Relaxed structures: C2/c Nb2O5(001) on Pmc21 AlGaN2(010) [wurtzite (10-10)]

2 cells of Nb2O5(001) on 4 of AlGaN2(010), with [010] along [001]; the film is strained by +4.5% and −1.6% in the plane and −1.1% along its normal. The learned potential PET-MAD placed the film on the substrate, for up to three pairs of terminations. DFT then relaxed up to 6 Å on each side of the interface, with the rest of the substrate held and the rest of the film rigid, and the same atoms of each slab alone.

The interface (32 Al, 32 Ga, 64 N, 28 Nb and 70 O atoms), relaxed in r2SCAN+rVV10:
226
Lattice="0 5.0877 0 -12.5658 0 0 0 0 53.76" pbc="T T F"
N -9.424 1.965 6.816
N -6.283 1.965 6.816
N -3.141 1.965 6.816
N 0 1.965 6.816
Ga -9.425 0.17 7.029
Ga -6.283 0.17 7.029
Ga -3.142 0.17 7.029
Ga 0 0.17 7.029
Al -10.994 2.531 7.578
Al -7.853 2.531 7.578
Al -4.711 2.531 7.578
Al -1.57 2.531 7.578
N -10.995 4.422 7.684
N -7.853 4.422 7.684
N -4.712 4.422 7.684
N -1.57 4.422 7.684
N -10.995 1.895 9.42
N -7.854 1.895 9.42
N -4.713 1.895 9.42
N -1.571 1.895 9.42
Al -10.995 0.012 9.504
Al -7.854 0.012 9.504
Al -4.712 0.012 9.504
Al -1.571 0.012 9.504
Ga -9.425 2.53 10.347
Ga -6.283 2.53 10.347
Ga -3.142 2.53 10.347
Ga -0.001 2.53 10.347
N -9.425 4.499 10.329
N -6.283 4.499 10.329
N -3.142 4.499 10.329
N 0 4.499 10.329
Ga -9.424 0.002 12.187
Ga -6.283 0.002 12.187
Ga -3.142 0.002 12.187
Ga 0 0.002 12.187
N -9.424 1.963 12.216
N -6.283 1.963 12.216
N -3.142 1.963 12.216
N 0 1.963 12.216
Al -10.995 2.544 13.088
Al -7.854 2.544 13.088
Al -4.712 2.544 13.088
Al -1.571 2.544 13.088
N -10.995 4.433 13.125
N -7.854 4.433 13.125
N -4.712 4.433 13.125
N -1.571 4.433 13.125
Al -10.995 0 14.891
Al -7.854 0 14.891
Al -4.712 0 14.891
Al -1.571 0 14.891
N -10.995 1.889 14.853
N -7.854 1.889 14.853
N -4.712 1.889 14.853
N -1.571 1.889 14.853
Ga -9.424 2.546 15.792
Ga -6.283 2.546 15.792
Ga -3.142 2.546 15.792
Ga 0 2.546 15.792
N -9.424 4.507 15.763
N -6.283 4.507 15.763
N -3.142 4.507 15.763
N 0 4.507 15.763
Ga -9.424 0.002 17.622
Ga -6.283 0.002 17.622
Ga -3.142 0.002 17.622
Ga 0 0.002 17.622
N -9.424 1.963 17.651
N -6.283 1.963 17.651
N -3.142 1.963 17.651
N 0 1.963 17.651
Al -10.995 2.544 18.523
Al -7.854 2.544 18.523
Al -4.712 2.544 18.523
Al -1.571 2.544 18.523
N -10.995 4.433 18.561
N -7.854 4.433 18.561
N -4.712 4.433 18.561
N -1.571 4.433 18.561
Al -10.995 0 20.326
Al -7.854 0 20.326
Al -4.712 0 20.326
Al -1.571 0 20.326
N -10.995 1.889 20.288
N -7.854 1.889 20.288
N -4.712 1.889 20.288
N -1.571 1.889 20.288
Ga -9.424 2.546 21.227
Ga -6.283 2.546 21.227
Ga -3.142 2.546 21.227
Ga 0 2.546 21.227
N -9.424 4.507 21.198
N -6.283 4.507 21.198
N -3.142 4.507 21.198
N 0 4.507 21.198
N -9.4 1.947 23.064
N -0.024 1.937 23.065
N -6.257 1.958 23.093
N -3.189 1.96 23.079
Ga -9.395 5.071 23.062
Ga -6.255 5.082 23.088
Ga -3.164 5.087 23.074
Ga -0.01 5.057 23.071
Al -10.999 2.524 23.873
Al -7.836 2.546 23.915
Al -1.598 2.54 23.885
N -10.973 4.402 23.913
Al -4.725 2.56 23.984
N -7.806 4.431 24.012
N -1.619 4.419 23.986
N -4.697 4.455 24.128
N -10.989 1.789 25.622
N -1.659 1.831 25.632
N -7.843 1.865 25.688
N -4.73 1.925 25.85
Al -10.985 4.998 25.755
Al -1.527 5.04 25.822
Al -7.847 5.075 25.844
Al -4.68 0.028 25.972
Ga -9.471 2.64 26.309
Ga -0.012 2.536 26.381
Ga -3.103 2.693 26.436
N -12.537 4.351 26.395
N -9.414 4.431 26.52
Ga -6.369 2.64 26.614
N -6.261 4.566 26.787
N -3.074 4.513 26.88
O -0.303 1.449 27.936
O -7.027 2.785 28.393
O -7.937 0.636 28.705
O -10.626 2.602 29.001
O -1.133 3.773 28.956
Nb -6.499 4.536 29.042
O -4.706 0.093 29.075
Nb -2.722 4.781 29.294
Nb -8.814 2.168 29.515
Nb -12.505 2.29 29.451
O -2.003 1.284 29.981
O -8.213 3.805 30.247
O -12.021 0.679 30.525
O -5.731 3.231 30.525
O -2.974 3.742 30.767
O -9.223 1.269 31.002
O -6.736 0.668 31.346
O -0.377 3.147 31.403
O -3.979 1.531 32.039
Nb -5.765 2.219 32.005
Nb -2.228 2.249 32.016
O -10.267 4.135 32.063
Nb -12.04 4.772 32.068
Nb -8.423 4.779 32.102
O -1.25 0.65 32.673
O -7.511 3.166 32.739
O -11.341 1.283 33.175
O -5.05 3.821 33.183
O -2.2 3.27 33.498
O -8.468 0.687 33.604
O -6.014 1.348 34.043
O -12.297 3.892 34.043
O -3.286 0.405 34.706
Nb -11.361 2.282 34.666
Nb -7.787 2.281 34.722
O -9.568 2.948 34.706
Nb -5.078 4.825 34.666
Nb -1.504 4.825 34.722
O -0.538 1.353 35.341
O -6.821 3.897 35.341
O -10.648 0.685 35.82
O -4.365 3.229 35.82
O -7.755 1.296 36.219
O -1.472 3.84 36.219
O -5.294 0.625 36.704
O -11.577 3.169 36.704
O -2.546 1.586 37.339
Nb -4.332 2.247 37.319
O -8.829 4.13 37.339
Nb -10.615 4.791 37.319
Nb -0.754 2.246 37.376
Nb -7.037 4.79 37.376
O -12.385 0.631 37.996
O -6.102 3.175 37.996
O -9.909 1.291 38.464
O -3.626 3.835 38.464
O -7.072 0.694 38.875
O -0.789 3.238 38.875
O -4.597 1.348 39.341
O -10.88 3.892 39.341
O -1.868 0.405 40.004
Nb -9.944 2.282 39.965
Nb -6.37 2.281 40.02
O -8.151 2.948 40.004
Nb -3.661 4.825 39.965
Nb -0.087 4.825 40.02
O -11.687 1.353 40.639
O -5.404 3.897 40.639
O -9.231 0.685 41.118
O -2.948 3.229 41.118
O -6.342 1.288 41.52
O -0.059 3.832 41.52
O -3.888 0.626 42.002
O -10.171 3.17 42.002
Nb -2.984 2.241 42.599
Nb -9.267 4.785 42.599
O -1.156 1.58 42.702
Nb -11.948 2.238 42.706
O -7.439 4.124 42.702
Nb -5.665 4.782 42.706
O -10.968 0.655 43.297
O -4.686 3.199 43.297
O -8.407 1.313 43.667
O -2.124 3.857 43.667
O -5.603 0.646 44.253
O -11.886 3.19 44.253
O -3.143 1.348 44.628
O -9.426 3.892 44.628
Nb -8.66 2.243 45.15
Nb -2.377 4.787 45.15
Nb -4.939 2.143 45.532
Nb -11.222 4.687 45.532
O -0.587 0.027 45.76
O -6.87 2.571 45.76
O -9.962 1.142 45.943
O -3.679 3.686 45.943
O -4.668 1.23 46.939
O -10.951 3.774 46.939

The strained slab of C2/c Nb2O5(001) alone (28 Nb and 70 O atoms), relaxed in r2SCAN+rVV10:
98
Lattice="0 5.0877 0 -12.5658 0 0 0 0 33.6" pbc="T T F"
O -0.513 1.178 7.237
O -6.795 3.722 7.237
O -7.739 1.109 8.231
O -1.457 3.653 8.231
O -10.84 2.513 8.409
O -4.557 5.057 8.409
Nb -0.209 2.107 8.624
Nb -6.492 4.651 8.624
Nb -9.048 2.208 9.011
Nb -2.765 4.752 9.011
O -2.007 1.323 9.543
O -8.29 3.867 9.543
O -12.114 0.6 9.909
O -5.831 3.144 9.909
O -9.307 1.27 10.493
O -3.024 3.814 10.493
O -6.75 0.609 10.874
O -0.468 3.153 10.874
Nb -5.765 2.187 11.45
Nb -12.047 4.731 11.45
O -3.986 1.522 11.454
O -10.269 4.065 11.454
Nb -2.17 2.199 11.56
Nb -8.453 4.743 11.56
O -1.261 0.582 12.156
O -7.544 3.126 12.156
O -11.366 1.233 12.623
O -5.083 3.777 12.623
O -8.495 0.634 13.063
O -2.212 3.177 13.063
O -6.015 1.306 13.493
O -12.298 3.85 13.493
Nb -11.363 2.239 14.117
Nb -5.08 4.783 14.117
O -3.287 0.362 14.156
Nb -7.788 2.239 14.172
O -9.57 2.906 14.156
Nb -1.505 4.782 14.172
O -0.539 1.311 14.791
O -6.822 3.855 14.791
O -10.65 0.643 15.27
O -4.367 3.187 15.27
O -7.756 1.254 15.67
O -1.473 3.798 15.67
O -5.296 0.583 16.154
O -11.579 3.127 16.154
O -2.548 1.544 16.789
Nb -4.333 2.205 16.769
Nb -0.756 2.203 16.826
O -8.831 4.088 16.789
Nb -10.616 4.749 16.769
Nb -7.039 4.747 16.826
O -12.386 0.589 17.446
O -6.104 3.133 17.446
O -9.911 1.249 17.914
O -3.628 3.793 17.914
O -7.073 0.652 18.325
O -0.79 3.196 18.325
O -4.598 1.306 18.791
O -10.881 3.85 18.791
Nb -9.946 2.239 19.415
Nb -3.663 4.783 19.415
O -1.87 0.362 19.454
Nb -6.371 2.239 19.471
O -8.153 2.906 19.454
Nb -0.088 4.782 19.471
O -11.688 1.311 20.09
O -5.405 3.855 20.09
O -9.233 0.643 20.568
O -2.95 3.187 20.568
O -6.344 1.245 20.97
O -0.061 3.789 20.97
O -3.89 0.584 21.452
O -10.172 3.128 21.452
Nb -2.985 2.199 22.049
Nb -9.268 4.743 22.049
O -1.157 1.538 22.152
Nb -11.949 2.196 22.156
O -7.44 4.082 22.152
Nb -5.666 4.739 22.156
O -10.97 0.613 22.747
O -4.687 3.157 22.747
O -8.408 1.27 23.117
O -2.126 3.814 23.117
O -5.604 0.604 23.703
O -11.887 3.147 23.703
O -3.145 1.306 24.078
O -9.428 3.85 24.078
Nb -8.661 2.201 24.601
Nb -2.378 4.745 24.601
Nb -4.941 2.101 24.982
Nb -11.224 4.645 24.982
O -6.871 2.529 25.21
O -0.588 5.073 25.21
O -9.964 1.1 25.393
O -3.681 3.644 25.393
O -4.67 1.188 26.389
O -10.953 3.732 26.389
